Relaxed structures: Pca21 ZrO2(110) on R-3c AlF3(01-12)

2 cells of ZrO2(110) on 3 of AlF3(01-12), with [001] along [01-1-1]; the film is strained by −1.6% and −1.7% in the plane and +1.4% along its normal. The learned potential PET-MAD placed the film on the substrate, for up to three pairs of terminations. DFT then relaxed up to 6 Å on each side of the interface, with the rest of the substrate held and the rest of the film rigid, and the same atoms of each slab alone.

The interface (36 Al, 108 F, 80 O and 40 Zr atoms), relaxed in r2SCAN+rVV10:
264
Lattice="0 4.9969 0 -14.3854 0 0 0 0 53.76" pbc="T T F"
F -10.074 1.122 6.888
F -5.279 1.122 6.888
F -0.484 1.122 6.888
F -13.28 4.502 8.214
F -8.485 4.502 8.214
F -3.69 4.502 8.214
F -12.867 2.048 8.269
F -8.072 2.048 8.269
F -3.277 2.048 8.269
Al -14.351 0.986 8.47
Al -9.556 0.986 8.47
Al -4.761 0.986 8.47
Al -11.992 3.463 8.819
Al -7.197 3.463 8.819
Al -2.402 3.463 8.819
F -10.959 4.879 8.932
F -6.164 4.879 8.932
F -1.369 4.879 8.932
F -10.535 2.482 8.981
F -5.74 2.482 8.981
F -0.945 2.482 8.981
F -13.918 0.884 10.324
F -9.123 0.884 10.324
F -4.327 0.884 10.324
F -12.534 3.39 10.463
F -7.738 3.39 10.463
F -2.943 3.39 10.463
F -11.033 1.811 11.765
F -6.238 1.811 11.765
F -1.443 1.811 11.765
F -10.551 4.304 11.761
F -5.755 4.304 11.761
F -0.96 4.304 11.761
Al -14.378 0.793 12.084
Al -9.583 0.793 12.084
Al -4.788 0.793 12.084
Al -11.983 3.288 12.163
Al -7.188 3.288 12.163
Al -2.393 3.288 12.163
F -13.429 2.273 12.481
F -8.634 2.273 12.481
F -3.839 2.273 12.481
F -12.944 4.771 12.481
F -8.149 4.771 12.481
F -3.354 4.771 12.481
F -10.075 0.692 13.86
F -5.28 0.692 13.86
F -0.485 0.692 13.86
F -11.503 3.191 13.86
F -6.708 3.191 13.86
F -1.913 3.191 13.86
F -12.944 1.61 15.239
F -8.149 1.61 15.239
F -3.354 1.61 15.239
F -13.429 4.108 15.239
F -8.634 4.108 15.239
F -3.839 4.108 15.239
Al -9.59 0.593 15.588
Al -4.795 0.593 15.588
Al 0 0.593 15.588
Al -11.988 3.092 15.588
Al -7.193 3.092 15.588
Al -2.398 3.092 15.588
F -10.547 2.075 15.938
F -5.752 2.075 15.938
F -0.957 2.075 15.938
F -11.031 4.573 15.938
F -6.236 4.573 15.938
F -1.441 4.573 15.938
F -13.901 0.494 17.317
F -9.106 0.494 17.317
F -4.311 0.494 17.317
F -12.472 2.993 17.317
F -7.677 2.993 17.317
F -2.882 2.993 17.317
F -11.031 1.412 18.696
F -6.236 1.412 18.696
F -1.441 1.412 18.696
F -10.547 3.911 18.696
F -5.752 3.911 18.696
F -0.957 3.911 18.696
Al -9.59 0.395 19.046
Al -4.795 0.395 19.046
Al 0 0.395 19.046
Al -11.988 2.894 19.046
Al -7.193 2.894 19.046
Al -2.398 2.894 19.046
F -13.429 1.877 19.395
F -8.634 1.877 19.395
F -3.839 1.877 19.395
F -12.944 4.376 19.395
F -8.149 4.376 19.395
F -3.354 4.376 19.395
F -10.075 0.297 20.774
F -5.28 0.297 20.774
F -0.485 0.297 20.774
F -11.503 2.795 20.774
F -6.708 2.795 20.774
F -1.913 2.795 20.774
F -8.134 1.212 22.116
F -13.416 3.72 22.136
F -8.641 3.69 22.085
F -12.934 1.208 22.17
F -3.376 1.214 22.209
F -3.866 3.715 22.195
Al -9.575 0.193 22.43
Al -11.992 2.696 22.489
Al -7.195 2.698 22.495
Al -2.402 2.7 22.522
Al -4.808 0.196 22.57
Al -0.003 0.193 22.554
F -10.524 1.669 22.851
F -5.78 1.683 22.889
F -0.955 1.688 22.857
F -10.997 4.175 22.852
F -6.278 4.186 22.868
F -1.458 4.186 22.85
F -8.988 0.039 24.108
F -2.893 2.615 24.249
F -12.429 2.65 24.213
F -13.892 0.07 24.266
F -4.442 0.074 24.348
F -7.742 2.617 24.253
F -11.095 0.906 25.434
F -1.472 0.983 25.568
F -0.942 3.546 25.573
F -6.335 1.042 25.686
F -10.571 3.483 25.721
Al -9.635 4.966 25.685
F -5.876 3.525 25.836
Al -12.057 2.449 25.932
Al -7.304 2.489 25.989
Al -2.347 2.51 25.962
Al -0.044 4.988 26.136
Al -4.849 0.016 26.181
F -8.855 1.432 26.242
F -13.484 1.514 26.189
F -3.794 1.514 26.395
F -3.384 3.946 26.37
F -12.894 3.954 26.393
F -8.327 3.996 26.366
F -11.484 1.957 27.557
F -1.603 2.41 27.572
F -7.282 2.28 27.744
O -5.277 0.135 27.916
O -0.3 0.098 27.91
Zr -1.088 1.223 29.256
Zr -4.437 1.086 29.372
O -9.745 2.691 29.371
O -9.714 0.214 29.46
Zr -8.084 1.495 29.528
Zr -11.431 1.507 29.613
O -13.275 2.329 29.612
O -2.965 2.434 29.582
O -2.653 4.967 29.568
O -6.081 2.299 29.879
O -11.981 4.986 30.887
O -7.742 0.027 31.099
O -4.954 0.137 31.089
O -0.895 2.412 31.107
Zr -9.727 3.89 31.121
O -0.528 4.936 31.098
O -8.13 2.531 31.239
Zr -2.533 3.669 31.162
Zr -13.455 3.518 31.284
O -11.373 2.545 31.48
Zr -6.173 3.552 31.48
O -4.262 2.797 31.953
O -9.954 0.439 32.449
O -2.745 0.409 32.437
Zr -0.875 1.127 32.906
Zr -8.064 1.164 32.98
Zr -11.747 1.1 33.095
Zr -4.53 1.081 33.08
O -13.47 2.377 33.085
O -6.38 2.364 33.224
O -13.379 4.854 33.246
O -1.873 2.946 33.305
O -9.21 2.968 33.292
O -6.269 4.863 33.312
O -8.605 0.454 34.783
O -1.412 0.454 34.783
O -11.423 2.36 34.751
O -4.23 2.36 34.751
O -11.303 4.871 34.864
O -4.11 4.871 34.864
Zr -13.117 3.614 34.989
Zr -5.925 3.614 34.989
Zr -9.636 3.605 35.119
Zr -2.443 3.605 35.119
O -7.704 2.936 35.67
O -0.512 2.936 35.67
O -13.426 0.437 36.086
O -6.233 0.437 36.086
Zr -11.493 1.104 36.636
Zr -4.3 1.104 36.636
Zr -8.013 1.115 36.769
Zr -0.82 1.115 36.769
O -9.826 2.378 36.893
O -2.633 2.378 36.893
O -12.523 2.954 36.974
O -5.33 2.954 36.974
O -9.707 4.864 37.006
O -2.514 4.864 37.006
O -12.057 0.454 38.486
O -4.864 0.454 38.486
O -7.682 2.36 38.455
O -0.49 2.36 38.455
O -7.562 4.871 38.568
O -0.369 4.871 38.568
Zr -9.376 3.614 38.693
Zr -2.184 3.614 38.693
Zr -13.088 3.605 38.823
Zr -5.895 3.605 38.823
O -11.156 2.936 39.374
O -3.963 2.936 39.374
O -9.685 0.437 39.79
O -2.492 0.437 39.79
Zr -7.752 1.104 40.34
Zr -0.559 1.104 40.34
Zr -11.465 1.115 40.473
Zr -4.272 1.115 40.473
O -13.278 2.378 40.597
O -6.085 2.378 40.597
O -8.782 2.954 40.678
O -1.59 2.954 40.678
O -13.158 4.864 40.71
O -5.966 4.864 40.71
O -8.323 0.461 42.197
O -1.13 0.461 42.197
O -11.135 2.364 42.155
O -3.942 2.364 42.155
O -11.013 4.865 42.254
O -3.821 4.865 42.254
Zr -12.844 3.624 42.359
Zr -5.651 3.624 42.359
Zr -9.314 3.621 42.503
Zr -2.121 3.621 42.503
O -7.396 2.971 43.126
O -0.203 2.971 43.126
O -13.157 0.485 43.432
O -5.964 0.485 43.432
Zr -11.22 1.095 44.015
Zr -4.027 1.095 44.015
Zr -7.668 1.11 44.322
Zr -0.476 1.11 44.322
O -9.51 2.349 44.299
O -2.317 2.349 44.299
O -12.166 3.042 44.343
O -4.973 3.042 44.343
O -9.458 4.872 44.428
O -2.265 4.872 44.428
O -11.921 0.565 45.798
O -4.728 0.565 45.798
Zr -9.034 3.549 45.925
Zr -1.841 3.549 45.925
O -7.355 2.379 45.96
O -0.162 2.379 45.96
O -7.396 4.824 45.999
O -0.203 4.824 45.999
Zr -12.664 3.75 46.078
Zr -5.471 3.75 46.078
O -10.79 3.328 46.872
O -3.597 3.328 46.872

The strained slab of Pca21 ZrO2(110) alone (80 O and 40 Zr atoms), relaxed in r2SCAN+rVV10:
120
Lattice="0 4.9969 0 -14.3854 0 0 0 0 32" pbc="T T F"
O -13.79 0.835 6.856
O -6.597 0.835 6.856
Zr -11.925 1.235 7.644
Zr -4.732 1.235 7.644
O -9.999 2.326 7.742
O -2.806 2.327 7.742
Zr -8.363 1.054 7.797
Zr -1.171 1.054 7.797
O -10.045 4.878 7.778
O -2.852 4.877 7.777
O -12.643 3.061 7.949
O -5.45 3.061 7.949
O -7.937 2.366 9.302
O -0.744 2.365 9.302
O -12.428 0.545 9.39
O -5.235 0.545 9.39
Zr -9.731 3.606 9.415
Zr -2.539 3.606 9.415
O -7.886 4.843 9.423
O -0.693 4.843 9.423
Zr -13.368 3.591 9.714
Zr -6.175 3.591 9.714
O -11.434 2.994 10.318
O -4.241 2.994 10.319
O -9.996 0.489 10.592
O -2.804 0.489 10.592
Zr -8.077 1.117 11.223
Zr -0.885 1.117 11.223
Zr -11.746 1.126 11.368
Zr -4.553 1.126 11.368
O -13.576 2.362 11.48
O -6.383 2.362 11.48
O -9.067 2.968 11.536
O -1.874 2.968 11.536
O -13.456 4.86 11.579
O -6.263 4.86 11.579
O -11.427 2.359 13.022
O -4.234 2.359 13.022
O -8.609 0.454 13.054
O -1.416 0.454 13.054
O -11.306 4.871 13.135
O -4.113 4.871 13.135
Zr -13.121 3.614 13.26
Zr -5.928 3.614 13.26
Zr -9.639 3.604 13.39
Zr -2.447 3.604 13.39
O -7.708 2.935 13.941
O -0.515 2.935 13.941
O -13.429 0.436 14.357
O -6.236 0.436 14.357
Zr -11.496 1.104 14.907
Zr -4.304 1.104 14.907
Zr -8.017 1.114 15.04
Zr -0.824 1.114 15.04
O -9.829 2.377 15.164
O -2.637 2.377 15.164
O -12.527 2.954 15.245
O -5.334 2.954 15.245
O -9.71 4.864 15.277
O -2.517 4.864 15.277
O -7.686 2.359 16.726
O -0.493 2.359 16.726
O -12.06 0.454 16.757
O -4.868 0.454 16.757
O -7.565 4.871 16.839
O -0.372 4.871 16.839
Zr -9.38 3.614 16.963
Zr -2.187 3.614 16.963
Zr -13.091 3.604 17.094
Zr -5.898 3.604 17.094
O -11.16 2.935 17.645
O -3.967 2.935 17.645
O -9.688 0.436 18.061
O -2.496 0.436 18.061
Zr -7.756 1.104 18.611
Zr -0.563 1.104 18.611
Zr -11.468 1.114 18.744
Zr -4.276 1.114 18.744
O -13.281 2.377 18.867
O -6.089 2.377 18.867
O -8.786 2.954 18.949
O -1.593 2.954 18.949
O -13.162 4.864 18.981
O -5.969 4.864 18.981
O -11.139 2.363 20.425
O -3.946 2.363 20.425
O -8.327 0.461 20.468
O -1.134 0.461 20.468
O -11.017 4.865 20.525
O -3.824 4.865 20.525
Zr -12.848 3.624 20.63
Zr -5.655 3.624 20.63
Zr -9.317 3.62 20.774
Zr -2.124 3.62 20.774
O -7.4 2.97 21.397
O -0.207 2.97 21.397
O -13.16 0.484 21.703
O -5.968 0.484 21.703
Zr -11.224 1.094 22.286
Zr -4.031 1.094 22.286
Zr -7.672 1.11 22.593
Zr -0.479 1.11 22.593
O -9.513 2.349 22.57
O -2.321 2.349 22.57
O -12.169 3.041 22.614
O -4.977 3.041 22.614
O -9.461 4.872 22.699
O -2.269 4.872 22.699
O -11.924 0.565 24.069
O -4.732 0.565 24.069
O -7.358 2.378 24.231
O -0.165 2.378 24.231
Zr -9.037 3.549 24.196
Zr -1.844 3.549 24.196
Zr -12.667 3.749 24.349
Zr -5.474 3.749 24.349
O -7.399 4.823 24.27
O -0.206 4.823 24.27
O -10.793 3.328 25.143
O -3.6 3.328 25.143

The interface (36 Al, 108 F, 80 O and 40 Zr atoms), relaxed in r2SCAN+rVV10:
264
Lattice="0 4.9969 0 -14.3854 0 0 0 0 53.76" pbc="T T F"
F -10.074 1.122 7.106
F -5.279 1.122 7.106
F -0.484 1.122 7.106
F -13.28 4.502 8.432
F -8.485 4.502 8.432
F -3.69 4.502 8.432
F -12.867 2.048 8.487
F -8.072 2.048 8.487
F -3.277 2.048 8.487
Al -14.351 0.986 8.688
Al -9.556 0.986 8.688
Al -4.761 0.986 8.688
Al -11.992 3.463 9.037
Al -7.197 3.463 9.037
Al -2.402 3.463 9.037
F -10.959 4.879 9.15
F -6.164 4.879 9.15
F -1.369 4.879 9.15
F -10.535 2.482 9.199
F -5.74 2.482 9.199
F -0.945 2.482 9.199
F -13.918 0.884 10.542
F -9.123 0.884 10.542
F -4.327 0.884 10.542
F -12.534 3.39 10.681
F -7.738 3.39 10.681
F -2.943 3.39 10.681
F -11.033 1.811 11.983
F -6.238 1.811 11.983
F -1.443 1.811 11.983
F -10.551 4.304 11.979
F -5.755 4.304 11.979
F -0.96 4.304 11.979
Al -14.378 0.793 12.302
Al -9.583 0.793 12.302
Al -4.788 0.793 12.302
Al -11.983 3.288 12.381
Al -7.188 3.288 12.381
Al -2.393 3.288 12.381
F -13.429 2.273 12.699
F -8.634 2.273 12.699
F -3.839 2.273 12.699
F -12.944 4.771 12.699
F -8.149 4.771 12.699
F -3.354 4.771 12.699
F -10.075 0.692 14.078
F -5.28 0.692 14.078
F -0.485 0.692 14.078
F -11.503 3.191 14.078
F -6.708 3.191 14.078
F -1.913 3.191 14.078
F -12.944 1.61 15.457
F -8.149 1.61 15.457
F -3.354 1.61 15.457
F -13.429 4.108 15.457
F -8.634 4.108 15.457
F -3.839 4.108 15.457
Al -9.59 0.593 15.806
Al -4.795 0.593 15.806
Al 0 0.593 15.806
Al -11.988 3.092 15.806
Al -7.193 3.092 15.806
Al -2.398 3.092 15.806
F -10.547 2.075 16.156
F -5.752 2.075 16.156
F -0.957 2.075 16.156
F -11.031 4.573 16.156
F -6.236 4.573 16.156
F -1.441 4.573 16.156
F -13.901 0.494 17.535
F -9.106 0.494 17.535
F -4.311 0.494 17.535
F -12.472 2.993 17.535
F -7.677 2.993 17.535
F -2.882 2.993 17.535
F -11.031 1.412 18.914
F -6.236 1.412 18.914
F -1.441 1.412 18.914
F -10.547 3.911 18.914
F -5.752 3.911 18.914
F -0.957 3.911 18.914
Al -9.59 0.395 19.264
Al -4.795 0.395 19.264
Al 0 0.395 19.264
Al -11.988 2.894 19.264
Al -7.193 2.894 19.264
Al -2.398 2.894 19.264
F -13.429 1.877 19.613
F -8.634 1.877 19.613
F -3.839 1.877 19.613
F -12.944 4.376 19.613
F -8.149 4.376 19.613
F -3.354 4.376 19.613
F -10.075 0.297 20.992
F -5.28 0.297 20.992
F -0.485 0.297 20.992
F -11.503 2.795 20.992
F -6.708 2.795 20.992
F -1.913 2.795 20.992
F -3.331 1.214 22.313
F -3.841 3.692 22.332
F -12.943 1.221 22.394
F -8.127 1.201 22.402
F -13.431 3.693 22.379
F -8.62 3.706 22.421
Al -9.577 0.198 22.743
Al -4.772 0.194 22.671
Al -0.005 0.191 22.698
Al -11.978 2.697 22.748
Al -2.4 2.69 22.731
Al -7.177 2.687 22.769
F -10.526 1.686 23.067
F -5.73 1.666 23.086
F -0.95 1.68 23.075
F -11.023 4.184 23.078
F -6.217 4.183 23.053
F -1.45 4.176 23.065
F -4.186 0.115 24.348
F -13.893 0.058 24.4
F -9.149 0.102 24.521
F -7.677 2.529 24.513
F -12.367 2.615 24.52
F -2.902 2.615 24.467
F -5.764 3.559 25.56
F -1.498 0.993 25.744
F -6.243 0.921 25.876
F -1.074 3.599 25.957
Al -4.772 4.952 25.977
Al -0.055 0.036 26.072
F -10.956 1.073 26.098
F -10.6 3.614 26.109
Al -9.523 0.019 26.274
Al -12.063 2.537 26.325
Al -7.095 2.497 26.287
Al -2.48 2.463 26.251
F -13.557 1.492 26.442
F -3.919 1.385 26.502
F -8.159 3.934 26.622
F -3.531 3.901 26.596
F -13.093 4.033 26.553
F -8.534 1.433 26.724
F -6.102 2.64 27.685
F -1.978 2.202 27.829
F -11.91 2.451 27.999
O -0.085 1.259 29.535
O -10.121 4.216 29.492
O -7.428 1.31 29.581
O -2.999 4.192 29.589
O -0.232 3.731 29.731
O -7.451 3.768 29.793
Zr -12.941 2.484 29.973
Zr -5.793 2.509 29.96
Zr -1.914 2.571 29.991
O -3.903 1.687 30.125
Zr -9.099 2.581 30.074
O -11.033 1.721 30.321
O -12.536 4.278 30.923
O -5.362 4.269 30.928
Zr -7.308 0.014 31.407
Zr -3.546 0.001 31.414
Zr -0.109 0 31.372
Zr -10.745 0.006 31.459
O -1.777 1.279 31.67
O -8.95 1.272 31.771
O -13.388 1.789 31.805
O -6.183 1.796 31.789
O -9.08 3.744 31.817
O -1.861 3.745 31.804
O -11.102 1.239 33.226
O -3.898 1.259 33.211
O -13.917 4.329 33.264
O -6.727 4.326 33.274
O -11.2 3.757 33.374
O -4.008 3.77 33.364
Zr -9.41 2.483 33.526
Zr -2.215 2.496 33.499
Zr -12.86 2.512 33.653
Zr -5.653 2.512 33.654
O -7.6 1.833 34.177
O -0.42 1.823 34.164
O -9.081 4.322 34.575
O -1.888 4.322 34.575
Zr -11.013 4.99 35.125
Zr -3.821 4.99 35.125
Zr -7.3 0.003 35.258
Zr -0.108 0.003 35.258
O -12.68 1.266 35.381
O -5.488 1.266 35.381
O -9.983 1.842 35.462
O -2.79 1.842 35.462
O -12.8 3.752 35.494
O -5.607 3.752 35.494
O -7.631 1.248 36.944
O -0.439 1.248 36.944
O -10.449 4.34 36.975
O -3.257 4.34 36.975
O -7.752 3.759 37.057
O -0.559 3.759 37.057
Zr -13.13 2.503 37.181
Zr -5.937 2.503 37.181
Zr -9.418 2.493 37.311
Zr -2.226 2.493 37.311
O -11.35 1.824 37.862
O -4.157 1.824 37.862
O -12.821 4.322 38.279
O -5.629 4.322 38.279
Zr -7.562 4.99 38.829
Zr -0.369 4.99 38.829
Zr -11.041 0.003 38.961
Zr -3.849 0.003 38.961
O -9.229 1.266 39.085
O -2.036 1.266 39.085
O -13.724 1.842 39.166
O -6.531 1.842 39.166
O -9.348 3.752 39.198
O -2.155 3.752 39.198
O -11.372 1.248 40.647
O -4.179 1.248 40.647
O -14.19 4.34 40.679
O -6.997 4.34 40.679
O -11.493 3.759 40.761
O -4.3 3.759 40.761
Zr -9.678 2.503 40.885
Zr -2.485 2.503 40.885
Zr -13.159 2.493 41.015
Zr -5.967 2.493 41.015
O -7.898 1.824 41.566
O -0.706 1.824 41.566
O -9.375 4.317 41.981
O -2.182 4.317 41.981
Zr -11.326 0.017 42.474
Zr -4.133 0.017 42.474
Zr -7.565 4.979 42.622
Zr -0.372 4.979 42.622
O -12.979 1.266 42.77
O -5.786 1.266 42.77
O -10.25 1.824 42.865
O -3.057 1.824 42.865
O -13.066 3.755 42.921
O -5.873 3.755 42.921
O -7.929 1.219 44.325
O -0.736 1.219 44.325
O -10.794 4.277 44.341
O -3.602 4.277 44.341
O -7.994 3.754 44.428
O -0.801 3.754 44.428
Zr -13.428 2.474 44.729
Zr -9.665 2.486 44.749
Zr -6.235 2.474 44.729
Zr -2.472 2.486 44.749
O -11.606 1.749 45.172
O -4.413 1.749 45.172
O -13.091 4.143 46.026
O -5.898 4.143 46.026
Zr -7.88 0.055 46.096
Zr -0.688 0.055 46.096
Zr -11.195 4.97 46.14
Zr -4.002 4.97 46.14
O -9.537 1.237 46.38
O -2.344 1.237 46.38
O -13.958 1.627 46.531
O -6.765 1.627 46.531
O -9.625 3.792 46.581
O -2.433 3.792 46.581

The strained slab of Pca21 ZrO2(110) alone (80 O and 40 Zr atoms), relaxed in r2SCAN+rVV10:
120
Lattice="0 4.9969 0 -14.3854 0 0 0 0 30.24" pbc="T T F"
O -7.348 1.268 6.612
O -0.155 1.268 6.612
O -10.229 4.098 6.665
O -3.036 4.098 6.665
O -7.455 3.715 6.814
O -0.262 3.715 6.814
Zr -12.973 2.455 7.038
Zr -5.78 2.455 7.038
Zr -9.109 2.53 7.084
Zr -1.917 2.53 7.084
O -11.086 1.613 7.176
O -3.893 1.613 7.176
O -12.575 4.22 8.017
O -5.383 4.22 8.017
Zr -7.32 4.963 8.435
Zr -0.128 4.963 8.435
Zr -10.755 4.949 8.468
Zr -3.563 4.949 8.468
O -8.988 1.234 8.756
O -1.796 1.234 8.756
O -13.38 1.758 8.845
O -6.187 1.758 8.845
O -9.064 3.698 8.865
O -1.871 3.698 8.865
O -11.112 1.226 10.27
O -3.919 1.226 10.27
O -13.932 4.301 10.325
O -6.739 4.301 10.325
O -11.206 3.736 10.424
O -4.014 3.736 10.424
Zr -9.423 2.456 10.564
Zr -2.23 2.456 10.564
Zr -12.859 2.489 10.709
Zr -5.667 2.489 10.709
O -7.616 1.796 11.211
O -0.423 1.796 11.211
O -9.09 4.296 11.625
O -1.898 4.296 11.625
Zr -11.023 4.964 12.175
Zr -3.83 4.964 12.175
Zr -7.31 4.974 12.308
Zr -0.118 4.974 12.308
O -12.69 1.241 12.431
O -5.497 1.241 12.431
O -9.993 1.817 12.513
O -2.8 1.817 12.513
O -12.809 3.727 12.544
O -5.617 3.727 12.544
O -7.641 1.222 13.994
O -0.448 1.222 13.994
O -10.459 4.314 14.025
O -3.266 4.314 14.025
O -7.761 3.734 14.107
O -0.569 3.734 14.107
Zr -13.139 2.477 14.231
Zr -5.947 2.477 14.231
Zr -9.428 2.468 14.361
Zr -2.236 2.468 14.361
O -11.36 1.798 14.912
O -4.167 1.798 14.912
O -12.831 4.296 15.329
O -5.638 4.296 15.329
Zr -7.571 4.964 15.879
Zr -0.379 4.964 15.879
Zr -11.051 4.974 16.011
Zr -3.858 4.974 16.011
O -9.238 1.241 16.135
O -2.046 1.241 16.135
O -13.734 1.817 16.216
O -6.541 1.817 16.216
O -9.357 3.727 16.248
O -2.165 3.727 16.248
O -11.382 1.222 17.698
O -4.189 1.222 17.698
O -14.2 4.314 17.729
O -7.007 4.314 17.729
O -11.502 3.734 17.811
O -4.31 3.734 17.811
Zr -9.688 2.477 17.935
Zr -2.495 2.477 17.935
Zr -13.169 2.468 18.065
Zr -5.976 2.468 18.065
O -7.908 1.798 18.616
O -0.715 1.798 18.616
O -9.384 4.292 19.031
O -2.192 4.292 19.031
Zr -11.336 4.989 19.524
Zr -4.143 4.989 19.524
Zr -7.575 4.953 19.672
Zr -0.382 4.953 19.672
O -12.988 1.241 19.82
O -5.796 1.241 19.82
O -10.259 1.799 19.915
O -3.067 1.799 19.915
O -13.076 3.73 19.971
O -5.883 3.73 19.971
O -7.938 1.193 21.375
O -0.746 1.193 21.375
O -10.804 4.251 21.391
O -3.611 4.251 21.391
O -8.004 3.729 21.478
O -0.811 3.729 21.478
Zr -13.438 2.448 21.779
Zr -6.245 2.448 21.779
Zr -9.674 2.461 21.8
Zr -2.482 2.461 21.8
O -11.616 1.723 22.222
O -4.423 1.723 22.222
Zr -7.89 0.029 23.146
Zr -0.697 0.029 23.146
O -13.101 4.117 23.077
O -5.908 4.117 23.077
Zr -11.205 4.945 23.19
Zr -4.012 4.945 23.19
O -9.546 1.212 23.43
O -2.354 1.212 23.43
O -13.968 1.601 23.581
O -6.775 1.601 23.581
O -9.635 3.767 23.631
O -2.442 3.767 23.631
